Relaxed crystal structures

GaSiO3 (I41/a), relaxed in r2SCAN+rVV10:
{"group": "I4_1/a", "origin": 2, "cell": {"a": 13.348, "c": 13.563}, "sites": [["Ga", "16f", 0.4206, 0.366, 0.1239], ["Si", "16f", 0.0533, 0.398, 0.1617], ["Ga", "16f", 0.178, 0.6041, 0.1247], ["Si", "16f", 0.4029, 0.6377, 0.0853], ["O", "16f", 0.1276, 0.3095, 0.1258], ["O", "16f", 0.092, 0.5026, 0.1208], ["O", "16f", 0.1433, 0.6925, 0.2258], ["O", "16f", 0.1453, 0.7022, 0.0326], ["O", "16f", 0.309, 0.5693, 0.1166], ["O", "16f", 0.4938, 0.6218, 0.1639]]}

ErSiO (P-3m1), relaxed in r2SCAN+rVV10:
{"group": "P-3m1", "cell": {"a": 3.677, "c": 8.643}, "sites": [["Er", "2d", "1/3", "2/3", 0.1711], ["O", "2d", "1/3", "2/3", 0.9072], ["Si", "2d", "1/3", "2/3", 0.5551]]}
